Relaxed structures: amorphous SiO2/HfO2 with an oxide layer of 75% V and 25% Al

Each slab has the added oxide between SiO2 below and HfO2 above. Learned potentials melted, quenched and relaxed it. DFT then relaxed only its middle, for up to 12 steps.

A slab (Al2Hf24O114Si24V6), relaxed in r2SCAN:
170
Lattice="10.5 0 0 0 10.5 0 0 0 30" pbc="T T F"
O 1.498 8.148 5.359
O 4.139 8.991 5.488
O 9.318 9.075 5.461
O 6.758 9.815 5.728
O 3.448 6.298 5.779
Si 2.994 7.885 5.962
Si 0.307 8.926 6.15
O 0.81 10.486 6.253
Si 5.265 9.789 6.415
Si 8.231 9.89 6.387
O 5.073 0.924 6.589
O 8.931 0.849 6.778
O 4.364 3.748 6.819
O 0.397 2.699 7.031
Si 3.603 5.219 7.039
Si 0.012 1.104 7.141
Si 4.455 2.186 7.426
O 2.082 4.79 7.47
O 2.952 1.601 7.624
O 2.825 8.132 7.569
O 10.45 8.149 7.568
O 5.263 8.869 7.792
O 8.076 9.159 7.82
Si 1.056 3.74 8.14
O 4.382 6.175 8.147
O 8.307 6.559 8.239
Si 4.171 7.804 8.428
Si 9.045 8.014 8.398
O 0.596 0.721 8.64
O 5.297 2.321 8.825
O 6.665 4.502 8.94
O 10.365 4.466 8.946
Si 2.056 1.378 8.958
O 1.824 2.943 9.326
Si 7.565 5.754 9.454
Si 6.232 3.174 9.855
O 9.264 8.201 9.927
O 3.972 8.163 9.974
O 2.62 0.72 10.331
O 6.678 6.817 10.337
O 7.484 2.315 10.415
Si 10.084 4.584 10.527
O 8.592 5.221 10.602
O 9.264 0.127 11.062
O 5.328 3.626 11.134
O 0.583 5.748 11.116
Al 8.942 1.831 11.234
O 10.103 3.121 11.161
Si 9.332 9.059 11.271
Si 3.833 8.18 11.578
O 0.347 8.5 11.69
Si 2.541 0.514 11.938
Si 1.027 7.047 11.943
Si 6.828 7.369 11.856
O 2.652 7.119 11.974
O 8.007 8.468 12.067
O 5.307 7.869 12.219
O 3.264 9.577 12.174
O 1.062 0.703 12.592
O 3.435 1.557 12.827
Al 5.443 3.7 12.823
O 7.266 6.183 12.919
O 9.077 1.693 13.171
O 7.225 3.578 13.164
O 6.792 0.378 13.345
O 1.751 4.546 13.511
O 9.589 4.694 13.464
O 0.481 6.859 13.495
Si 8.002 4.941 13.623
O 4.739 5.105 13.646
Si 10.364 0.743 13.7
O 9.8 9.74 13.878
V 7.327 1.701 13.994
O 5.361 2.425 14.139
Si 3.951 1.592 14.37
V 0.564 5.074 14.389
O 4.284 0.079 14.943
O 4.33 7.818 14.892
Hf 0.056 8.264 14.928
V 4.432 6.046 15.028
O 0.359 1.231 15.16
O 7.841 5.083 15.218
O 1.853 9.118 15.234
O 2.966 2.213 15.451
O 7.74 1.399 15.598
V 3.512 9.185 15.628
O 3.023 5.622 15.708
O 0.632 6.473 15.791
O 0.717 4.046 15.888
O 5.567 5.721 16.277
O 9.146 8.091 16.272
Hf 1.299 2.215 16.593
Si 7.015 5.05 16.592
O 6.862 3.591 17.193
Hf 1.52 5.544 17.283
O 3.536 9.169 17.281
Si 8.214 7.607 17.477
Hf 7.801 1.954 17.607
O 9.873 2.492 17.633
O 7.805 6.02 17.601
O 6.921 8.508 17.572
O 2.733 3.935 17.783
O 6.431 0.764 18.31
O 1.768 1.381 18.408
O 0.033 5.271 18.525
O 2.186 6.787 18.726
O 0.912 9.2 18.742
O 9.014 7.622 18.921
O 4.82 5.219 19.108
O 8.74 10.131 19.095
Hf 6.535 9.522 19.247
Hf 10.089 3.522 19.411
V 3.525 4.08 19.385
O 4.871 8.374 19.418
Hf 2.934 8.744 19.396
O 8.216 2.637 19.605
V 10.101 8.96 19.701
O 3.923 2.549 19.904
O 1.673 3.88 20.007
Hf 2.053 1.59 20.316
O 0.048 1.985 20.608
Hf 1.487 6.029 20.571
Hf 5.086 6.597 20.616
O 6.924 7.73 20.575
Hf 8.657 0.974 20.673
Hf 8.393 6.412 20.67
O 10.497 7.561 20.744
O 2.904 10.311 20.659
O 3.072 7.494 20.917
O 10.052 4.998 21.037
O 3.393 5.089 21.041
O 6.838 5.244 21.023
O 6.965 10.428 21.047
O 10.204 10.069 21.08
O 1.555 1.014 22.713
O 5.04 1.006 22.708
O 8.56 1.008 22.713
O 1.556 6.263 22.708
O 5.056 6.259 22.711
O 8.538 6.262 22.713
O 1.55 3.74 22.911
O 5.049 3.73 22.895
O 8.544 3.736 22.901
O 1.555 8.986 22.9
O 5.053 8.982 22.902
O 8.556 8.986 22.91
Hf 3.303 4.853 23.192
Hf 6.795 4.856 23.196
Hf 10.297 4.851 23.194
Hf 3.304 10.104 23.194
Hf 6.803 10.097 23.192
Hf 10.306 10.105 23.2
Hf 1.551 2.267 24.297
Hf 5.047 2.266 24.289
Hf 8.547 2.269 24.291
Hf 1.555 7.519 24.291
Hf 5.052 7.516 24.295
Hf 8.551 7.515 24.297
O 3.299 0.975 24.669
O 6.797 0.975 24.656
O 10.305 0.977 24.671
O 3.304 3.418 24.72
O 6.794 3.416 24.72
O 10.293 3.417 24.719
O 3.304 6.226 24.663
O 6.797 6.224 24.674
O 10.3 6.226 24.66
O 3.302 8.668 24.721
O 6.801 8.666 24.722
O 10.307 8.666 24.723

A slab (Al2Hf24O114Si24V6), relaxed in r2SCAN:
170
Lattice="10.5 0 0 0 10.5 0 0 0 30" pbc="T T F"
O 9.98 6.447 5.344
O 8.835 9.25 5.365
O 1.002 4.284 5.69
O 8.344 1.584 5.771
Si 9.176 7.733 5.982
O 4.013 0.08 6.146
O 3.7 4.014 6.108
O 8.813 4.104 6.085
O 5.351 8.254 6.138
O 2.123 1.965 6.211
Si 10.143 5.045 6.184
O 7.734 7.048 6.175
Si 8.335 0.041 6.294
O 6.27 3.27 6.356
Si 2.203 3.553 6.516
Si 7.845 2.907 6.607
O 1.362 9.98 6.57
O 6.756 10.362 6.633
O 5.545 5.747 6.726
Si 2.582 0.539 6.798
Si 5.262 9.753 6.762
Si 5.084 4.227 6.924
Si 6.294 7.138 6.856
O 10.095 8.07 7.279
O 9.394 0.018 7.549
Si 0.196 9.522 7.635
O 10.331 5.324 7.787
O 1.98 3.914 8.104
O 7.871 2.614 8.222
O 4.989 9.603 8.349
O 2.798 0.661 8.397
O 6.611 7.559 8.403
O 4.756 4.007 8.493
Si 0.583 4.335 8.833
O 10.26 2.956 9.006
O 0.914 9.46 9.083
Si 5.881 8.683 9.365
Si 8.791 2.501 9.544
Si 2.006 0.033 9.642
O 3.57 5.751 9.855
Si 4.686 4.604 9.958
O 7.09 9.557 9.981
O 0.994 5.262 10.144
O 8.758 1.036 10.235
O 6.157 5.195 10.291
O 1.165 1.121 10.457
O 3.146 9.915 10.546
O 8.277 3.601 10.638
O 4.969 8.128 10.595
Si 2.301 5.99 10.836
Si 8.139 10.234 10.98
O 4.255 3.548 11.13
O 2.306 7.578 11.076
Si 7.435 4.859 11.187
O 8.383 6.195 11.262
Si 3.574 8.598 11.344
O 9.173 9.027 11.483
Si 1.279 1.583 11.996
O 1.714 3.14 11.978
O 7.372 0.196 12.328
Si 3.143 3.779 12.31
O 2.748 5.354 12.285
V 9.143 7.42 12.268
O 2.465 0.837 12.736
O 6.859 4.543 12.688
O 10.373 1.43 12.755
O 0.089 6.774 12.886
O 3.733 8.919 12.906
O 3.751 3.26 13.728
O 8.368 7.383 13.729
Si 7.552 0.515 13.886
Al 2.896 10.119 13.873
O 7.466 2.147 14.053
V 7.46 3.877 14.184
Al 10.383 0.794 14.346
O 9.024 4.499 14.31
O 1.087 9.988 14.457
O 8.864 0.018 14.624
O 6.238 10.331 14.637
Hf 9.976 6.282 14.839
O 3.592 0.838 15.053
Si 3.784 2.452 15.113
O 0.415 1.989 15.54
O 6.537 4.361 15.473
O 2.888 8.749 15.459
O 0.415 7.753 15.722
O 5.332 2.251 15.758
Si 1.318 9.051 15.77
O 0.65 4.901 15.918
O 6.143 7.718 15.896
V 5.534 0.428 16.098
O 3.441 6.135 16.223
O 3.305 3.408 16.332
O 8.61 6.466 16.385
V 0.05 3.293 16.586
Hf 4.243 7.834 16.633
O 9.015 3.3 16.966
V 7.138 6.925 17.012
O 4.643 9.865 17.018
O 1.192 9.984 17.081
O 6.796 0.736 17.164
Hf 5.354 3.623 17.299
Hf 2.242 5.122 17.364
O 5.99 5.661 17.508
O 1.019 3.452 18.09
O 1.389 6.563 18.324
O 7.157 7.894 18.43
O 4.573 2.096 18.567
O 6.851 3.118 18.61
O 3.929 4.631 18.698
O 4.208 7.622 18.659
V 1.01 10.218 18.824
Hf 6.405 0.992 19.2
O 0.286 1.165 19.206
O 0.095 8.909 19.28
Hf 5.551 6.113 19.49
O 2.548 10.103 19.622
O 7.477 5.63 19.713
O 7.996 10.47 19.799
O 5.447 9.955 19.98
O 0.128 5.029 20.141
Hf 0.505 6.969 20.064
Hf 0.396 3.113 20.166
Hf 4.088 3.155 20.235
Hf 3.85 8.788 20.331
Hf 7.4 3.844 20.438
Hf 7.537 8.692 20.368
O 2.252 2.564 20.784
O 9.048 2.656 20.77
O 5.416 4.635 20.763
O 5.846 2.164 20.851
O 2.292 7.441 20.863
O 5.691 7.578 20.868
O 9.115 7.554 20.855
O 0.432 3.527 22.496
O 3.93 3.526 22.5
O 7.435 3.53 22.502
O 0.437 8.776 22.509
O 3.946 8.779 22.507
O 7.441 8.781 22.512
O 0.437 1.002 22.691
O 3.937 1.003 22.697
O 7.437 1.007 22.703
O 0.437 6.255 22.695
O 3.937 6.256 22.694
O 7.436 6.257 22.702
Hf 2.186 2.121 22.981
Hf 5.686 2.121 22.988
Hf 9.188 2.122 22.984
Hf 2.187 7.372 22.989
Hf 5.688 7.373 22.994
Hf 9.188 7.375 22.994
Hf 0.434 4.785 24.079
Hf 3.933 4.786 24.081
Hf 7.435 4.787 24.086
Hf 0.439 10.039 24.087
Hf 3.938 10.037 24.089
Hf 7.438 10.039 24.093
O 2.183 3.496 24.45
O 2.185 0.689 24.512
O 5.685 0.689 24.517
O 9.192 0.69 24.514
O 5.684 3.496 24.455
O 9.186 3.497 24.453
O 2.186 5.936 24.51
O 5.682 5.935 24.517
O 9.188 5.936 24.514
O 2.19 8.747 24.458
O 5.689 8.749 24.463
O 9.189 8.748 24.466

A slab (Al2Hf24O114Si24V6), relaxed in r2SCAN:
170
Lattice="10.5 0 0 0 10.5 0 0 0 30" pbc="T T F"
O 6.786 10.088 5.402
O 1.712 0.873 5.531
O 9.535 0.22 5.608
O 4.285 0.281 5.596
O 4.627 8.132 5.662
O 4.343 5.45 5.909
O 7.779 2.079 5.962
O 3.583 2.873 5.954
O 2.183 6.984 5.977
Si 5.308 9.598 6.013
Si 8.001 0.454 6.14
Si 3.167 1.306 6.163
Si 0.483 0.132 6.342
O 9.868 6.897 6.287
Si 3.774 6.914 6.373
O 8.024 4.979 6.553
O 0.832 9.074 6.616
Si 4.42 4.039 6.737
Si 0.841 7.464 6.765
Si 7.532 3.424 6.886
O 5.934 3.531 6.944
Si 8.569 6.41 7.176
O 7.524 7.674 7.418
O 5.565 9.463 7.61
O 7.997 10.326 7.67
O 0.487 0.898 7.789
O 3.092 1.121 7.769
O 3.866 6.94 8.018
O 8.294 2.97 8.237
Si 7.041 9.083 8.172
O 3.903 4.361 8.251
O 1.005 6.893 8.289
Si 1.804 0.98 8.734
O 9.058 6.115 8.687
Si 3.947 5.738 9.124
O 1.856 10.104 9.54
O 7.306 9.008 9.739
O 1.634 2.204 9.821
Si 8.367 2.853 9.833
O 2.541 5.559 9.933
Si 1.338 6.639 9.865
O 5.238 5.676 10.123
O 6.952 2.205 10.299
Si 8.963 5.84 10.252
O 9.618 1.992 10.387
O 8.647 4.288 10.494
O 2.118 7.839 10.611
O 10.467 6.297 10.696
Si 0.56 2.395 11.034
O 7.683 6.535 10.987
Si 1.897 9.367 10.958
O 5.535 10.402 11.044
Si 6.481 9.126 11.104
Si 6.081 6.413 11.319
O 5.474 7.905 11.25
Si 6.198 2.294 11.721
O 0.501 9.397 11.802
O 3.05 10.077 11.84
O 4.623 1.91 11.926
O 0.596 3.813 11.857
Si 4.436 0.295 12.205
O 0.841 1.355 12.225
O 6.358 3.806 12.195
O 7.462 9.23 12.411
O 7.152 1.458 12.801
O 5.864 6.069 12.892
Si 0.416 0.011 12.97
O 4.05 4.261 13.416
Si 5.662 4.565 13.448
V 7.729 0.031 13.545
Si 0.56 4.011 13.485
O 9.438 0.142 13.634
O 4.937 10.447 13.672
O 1.688 2.953 14.08
O 9.628 3.534 14.127
O 0.87 5.422 14.177
O 1.404 10.163 14.169
V 3.205 3.457 14.712
O 6.224 4.082 14.84
O 2.454 7.499 14.928
O 7.14 10.354 15.078
O 3.99 2.109 15.301
V 2.099 9.098 15.385
Al 1.762 6.011 15.594
Hf 5.171 0.423 15.703
V 9.388 4.084 15.819
O 2.932 4.657 15.86
O 3.488 9.827 15.931
O 8.785 5.713 15.962
O 8.212 3.13 16.479
Al 6.444 3.474 16.461
O 1.054 8.987 16.663
O 0.223 3.922 16.82
O 5.974 1.848 16.94
O 6.731 7.547 17.078
O 1.187 6.326 17.224
V 8.241 6.813 17.306
O 5.462 9.991 17.442
O 0.302 0.962 17.614
O 5.938 4.674 17.554
O 9.388 7.895 17.604
Hf 5.273 8.188 18.395
O 3.36 7.7 18.525
Hf 1.297 8.128 18.515
Hf 1.099 4.701 18.613
O 3.018 4.974 18.834
O 8.123 5.945 18.836
O 2.335 10.149 18.847
O 7.82 10.155 18.806
Hf 6.283 0.888 18.852
V 0.974 0.906 19.029
O 1.749 2.604 19.045
O 7.216 2.803 19.2
Hf 6.342 4.747 19.43
O 0.144 9.414 19.578
O 0.546 6.546 19.673
O 5.467 6.63 19.739
O 4.572 1.42 19.839
O 10.019 4.215 19.878
O 5.341 9.459 19.918
O 10.069 1.276 20.185
Hf 3.55 6.162 20.374
Hf 8.885 9.887 20.394
Hf 8.737 2.753 20.53
Hf 3.29 2.898 20.459
Hf 3.504 9.979 20.514
O 4.805 4.293 20.589
Hf 9.245 6.176 20.565
O 8.312 7.963 20.844
O 2.665 8.079 20.945
O 7.606 1.013 21.03
O 7.774 4.655 21.032
O 2.355 1.085 21.078
O 2.237 4.607 21.092
O 3.628 2.811 22.65
O 8.879 2.807 22.646
O 3.629 6.31 22.649
O 8.878 6.306 22.647
O 3.628 9.808 22.649
O 8.878 9.806 22.647
O 1.1 2.807 22.845
O 6.351 2.806 22.844
O 1.101 6.309 22.844
O 6.349 6.306 22.842
O 1.1 9.809 22.845
O 6.349 9.807 22.842
Hf 2.213 1.058 23.133
Hf 7.463 1.057 23.129
Hf 2.213 4.56 23.133
Hf 7.464 4.557 23.129
Hf 2.214 8.059 23.132
Hf 7.463 8.057 23.13
Hf 4.878 2.807 24.234
Hf 10.126 2.806 24.233
Hf 4.877 6.306 24.233
Hf 10.126 6.306 24.232
Hf 4.877 9.806 24.234
Hf 10.127 9.806 24.233
O 3.579 1.06 24.607
O 8.829 1.06 24.604
O 3.579 4.563 24.609
O 8.829 4.558 24.605
O 3.58 8.06 24.608
O 8.829 8.057 24.605
O 0.771 1.056 24.657
O 6.021 1.056 24.655
O 0.77 4.557 24.655
O 6.021 4.556 24.655
O 0.771 8.057 24.657
O 6.022 8.056 24.653

A slab (Al2Hf24O114Si24V6), relaxed in r2SCAN:
170
Lattice="10.5 0 0 0 10.5 0 0 0 29" pbc="T T F"
O 10.209 9.089 5.012
O 7.659 10.104 5.003
O 9.969 1.146 5.1
O 5.818 1.536 5.117
O 5.078 9.391 5.077
O 4.571 6.675 5.193
O 2.568 8.235 5.213
O 1.618 2.688 5.363
Si 9.177 10.267 5.533
Si 6.171 0 5.578
O 4.926 4.071 5.564
O 2.42 5.132 5.604
Si 4.148 8.184 5.667
Si 1.2 8.951 5.727
O 1.77 10.483 5.738
O 7.561 3.459 5.752
Si 0.911 1.338 5.869
Si 6.017 2.934 5.957
Si 4.015 5.354 5.981
Si 1.333 4.062 6.197
O 10.188 4.301 6.204
Si 8.727 3.839 6.841
O 0.701 8.116 7.031
O 6.209 0.022 7.208
O 9.097 10.41 7.173
O 4.386 8.223 7.289
O 0.667 1.459 7.468
O 5.759 2.565 7.527
O 4.184 5.686 7.59
O 1.819 3.884 7.719
O 8.077 5.046 7.702
O 8.884 2.545 7.814
Si 9.695 1.157 8.059
Si 5.887 1.155 8.318
Si 4.749 7.035 8.35
O 1.807 6.38 8.591
O 6.361 6.863 8.56
Si 0.97 7.788 8.565
Si 7.569 5.93 8.879
O 4.493 0.855 9.054
Si 1.642 4.827 9.06
O 1.96 8.915 9.155
O 10.064 7.449 9.305
O 7.083 1.176 9.371
O 9.873 0.686 9.596
O 0.14 4.905 9.777
O 4.146 7.453 9.768
O 2.703 4.313 10.119
O 8.274 5.936 10.265
Si 9.916 6.223 10.409
Si 3.006 8.488 10.353
Si 4.143 0.792 10.649
O 2.929 1.793 10.949
Si 7.05 1.462 10.985
O 3.706 9.774 10.974
O 7.398 3.047 11.139
Si 9.774 0.345 11.214
O 5.529 1.098 11.447
O 2.072 7.742 11.408
Si 2.828 3.357 11.457
O 8.18 0.456 11.578
O 10.414 9.388 11.575
O 10.271 6.769 11.856
O 0.044 1.449 12.073
O 4.202 3.695 12.159
Si 0.701 8.101 12.246
O 1.442 3.579 12.276
Si 7.635 3.643 12.687
O 9.259 3.662 12.797
Si 0.155 2.825 12.941
O 7.088 5.168 12.939
O 6.69 2.662 13.535
Al 4.958 2.993 13.578
O 1.115 8.244 13.753
O 3.832 1.682 13.999
O 8.142 7.481 14.048
O 3.888 9.536 14.406
O 0.378 2.554 14.488
V 7.052 6.125 14.479
O 4.743 4.273 14.73
O 6.517 9.741 14.69
O 2.317 5.933 14.758
O 5.649 6.984 14.975
V 3.322 0.453 15.057
V 7.902 8.898 15.111
Al 1.944 7.578 15.168
O 9.374 9.901 15.187
V 3.3 4.731 15.539
O 1.601 0.304 15.58
O 7.762 5.237 15.651
O 2.346 3.384 15.86
Hf 5.182 8.755 16.048
V 0.443 2.859 16.277
O 3.296 7.997 16.281
O 0.71 8.252 16.311
V 0.224 9.861 16.297
O 4.181 0.493 16.534
O 7.361 8.257 16.511
O 10.181 4.266 16.569
O 9.729 1.738 16.684
O 3.862 5.356 16.986
O 10.117 10.082 17.837
Hf 8.275 4.617 17.896
O 1.459 2.386 17.958
O 6.727 5.805 17.975
O 7.342 10.352 18.019
O 7.12 2.811 18.091
O 4.994 8.912 18.082
O 1.835 6.404 18.303
O 2.196 9.881 18.275
Hf 3.218 1.2 18.423
O 4.117 3.008 18.437
Hf 3.076 8.017 18.372
Hf 8.568 1.323 18.494
Hf 3.351 4.875 18.89
O 9.489 5.799 18.852
O 9.451 3.209 18.981
O 4.256 6.706 19.298
Hf 6.256 9.864 19.545
O 4.821 0.865 19.569
Hf 5.867 2.836 19.717
Hf 0.62 2.706 19.813
Hf 6.163 6.213 19.785
Hf 0.462 6.562 19.784
Hf 0.697 9.816 19.773
O 10.003 0.96 19.947
O 10.035 8.278 19.853
O 2.099 1.17 20.198
O 7.292 1.161 20.226
O 1.744 4.507 20.152
O 4.815 4.543 20.205
O 7.306 4.496 20.203
O 6.961 8.069 20.204
O 2.093 8.183 20.233
O 0.826 2.827 21.885
O 6.077 2.83 21.89
O 0.831 6.33 21.888
O 6.08 6.328 21.889
O 0.829 9.832 21.888
O 6.08 9.831 21.89
O 3.355 2.829 22.087
O 8.605 2.828 22.085
O 3.358 6.328 22.086
O 8.608 6.329 22.083
O 3.358 9.829 22.086
O 8.606 9.829 22.092
Hf 2.244 1.078 22.371
Hf 7.494 1.079 22.375
Hf 2.244 4.579 22.372
Hf 7.494 4.579 22.372
Hf 2.246 8.079 22.372
Hf 7.495 8.078 22.374
Hf 4.83 2.828 23.477
Hf 10.081 2.827 23.473
Hf 4.832 6.327 23.476
Hf 10.081 6.327 23.473
Hf 4.832 9.829 23.475
Hf 10.084 9.828 23.476
O 0.879 1.08 23.845
O 6.128 1.08 23.847
O 0.876 4.578 23.843
O 6.127 4.577 23.846
O 0.878 8.08 23.844
O 6.128 8.077 23.846
O 3.686 1.079 23.898
O 8.938 1.081 23.901
O 3.685 4.579 23.901
O 8.936 4.579 23.896
O 3.688 8.079 23.898
O 8.937 8.076 23.9

A slab (Al2Hf24O114Si24V6), relaxed in r2SCAN:
170
Lattice="10.5 0 0 0 10.5 0 0 0 30" pbc="T T F"
O 7.376 3.233 5.167
O 6.539 0.26 5.575
Si 7.037 1.801 5.952
O 9.09 5.178 6.067
O 6.461 5.6 6.121
Si 7.638 4.477 6.208
O 8.537 1.467 6.48
O 10.352 9.984 6.537
O 4.227 7.091 6.581
O 6.605 8.215 6.64
O 5.668 2.308 6.692
O 0.634 2.072 6.76
O 10.481 7.232 6.795
Si 6.073 9.755 6.792
O 4.453 9.65 6.929
Si 5.798 6.813 6.95
Si 9.944 0.983 7.066
O 2.06 8.692 7.062
O 3.15 3.108 7.157
O 0.946 4.693 7.169
Si 10.15 5.696 7.192
Si 0.469 8.68 7.312
Si 3.575 8.362 7.399
Si 1.544 3.213 7.498
O 7.687 3.846 7.706
Si 4.573 2.698 7.818
O 6.627 10.364 8.207
O 5.784 6.479 8.557
O 9.738 0.863 8.667
O 5.279 3.87 8.732
O 9.519 5.755 8.686
O 4.537 1.378 8.774
O 0.088 8.867 8.894
O 3.736 7.984 8.988
O 1.504 2.949 9.086
Si 6.876 3.673 9.09
Si 5.978 0.838 9.339
O 6.955 2.129 9.607
Si 4.583 6.801 9.682
Si 10.458 10.272 9.698
O 1.354 0.502 10.11
O 7.481 4.773 10.115
Si 8.901 5.58 10.143
O 3.248 5.971 10.267
Si 1.732 2.047 10.446
O 5.88 10.447 10.67
O 9.969 4.593 10.781
O 8.905 7.013 10.901
O 5.422 7.215 10.986
O 9.816 9.603 11.039
O 3.188 2.134 11.182
O 0.989 7.404 11.427
O 0.736 2.565 11.625
Si 2.297 6.381 11.565
Si 9.97 8.047 11.593
Si 0.354 4.086 11.983
O 1.695 4.985 12.152
O 5.01 3.812 12.309
Si 5.916 10.274 12.279
Si 4.912 7.485 12.509
V 4.212 2.485 12.617
O 3.346 7.028 12.621
O 4.918 9.094 12.741
O 7.381 9.893 12.827
O 5.407 1.198 12.868
O 9.469 8.246 13.14
O 9.891 4.205 13.264
O 5.913 6.732 13.511
Si 8.59 9.453 13.802
O 9.541 0.266 13.968
O 3.522 2.653 14.232
Si 9.868 3.865 14.815
Al 5.68 6.009 15.029
O 0.065 2.446 15.062
Si 10.139 0.917 15.309
O 8.063 9.091 15.31
O 5.595 4.26 15.447
O 4.052 6.664 15.377
O 8.426 3.991 15.482
O 0.34 4.972 15.55
O 0.979 0.158 15.791
O 4.666 0.719 16.051
Hf 4.248 2.84 16.074
O 9.027 0.868 16.517
O 6.607 6.281 16.533
O 2.996 4.46 16.589
V 3.198 6.129 16.683
O 3.178 9.049 16.662
O 1.623 6.757 16.792
Hf 7.152 4.312 16.936
O 5.833 8.613 16.975
V 4.624 9.91 17.098
Hf 8.027 9.76 17.159
V 0.458 5.226 17.252
Hf 1.48 9.911 17.496
O 5.787 2.92 17.583
O 9.519 6 17.644
O 10.023 9.023 17.619
O 3.038 2.197 17.708
O 0.327 3.659 17.891
O 6.294 0.163 18.023
O 8.323 2.992 18.226
O 4.143 6.429 18.189
Hf 6.197 7.149 18.447
O 0.77 1.072 18.614
O 3.473 10.355 18.624
O 7.158 5.377 18.737
V 9.828 2.173 18.825
Hf 10.091 7.555 19.008
O 7.934 8.33 18.982
O 8.543 0.739 19.132
Hf 6.634 1.856 19.141
O 1.181 6.006 19.063
O 1.432 8.579 19.141
V 2.962 1.818 19.341
O 4.906 8.253 19.716
Hf 2.974 7.292 19.762
O 4.596 1.712 19.875
O 2.289 3.205 20.066
O 10.057 2.991 20.243
O 6.937 3.08 20.644
Hf 1.044 4.675 20.635
Hf 7.768 4.828 20.624
Hf 4.413 10.023 20.578
O 10.032 8.533 20.745
Hf 8.419 9.863 20.669
O 6.436 0.178 20.869
O 2.509 0.59 20.872
O 9.734 5.697 20.851
Al 1.129 9.701 20.97
O 2.649 5.882 21.089
O 6.488 6.162 21.102
O 2.804 8.706 21.136
O 10.026 0.421 21.162
O 1.09 4.697 22.74
O 4.584 4.697 22.739
O 8.087 4.702 22.734
O 1.085 9.948 22.737
O 4.593 9.949 22.735
O 8.084 9.95 22.737
O 1.086 1.973 22.937
O 4.59 1.973 22.931
O 8.088 1.978 22.922
O 1.09 7.222 22.933
O 4.587 7.225 22.929
O 8.087 7.225 22.93
Hf 2.837 0.86 23.22
Hf 6.339 0.857 23.22
Hf 9.835 0.86 23.221
Hf 2.838 6.108 23.225
Hf 6.336 6.109 23.22
Hf 9.837 6.111 23.22
Hf 1.087 3.446 24.324
Hf 4.589 3.442 24.322
Hf 8.087 3.444 24.316
Hf 1.087 8.694 24.32
Hf 4.589 8.694 24.32
Hf 8.086 8.694 24.321
O 2.839 2.295 24.748
O 6.342 2.293 24.745
O 9.832 2.296 24.747
O 2.837 4.736 24.698
O 6.336 4.735 24.69
O 9.835 4.738 24.692
O 2.839 7.546 24.748
O 6.336 7.544 24.747
O 9.837 7.546 24.746
O 2.837 9.987 24.689
O 6.337 9.986 24.695
O 9.832 9.987 24.692
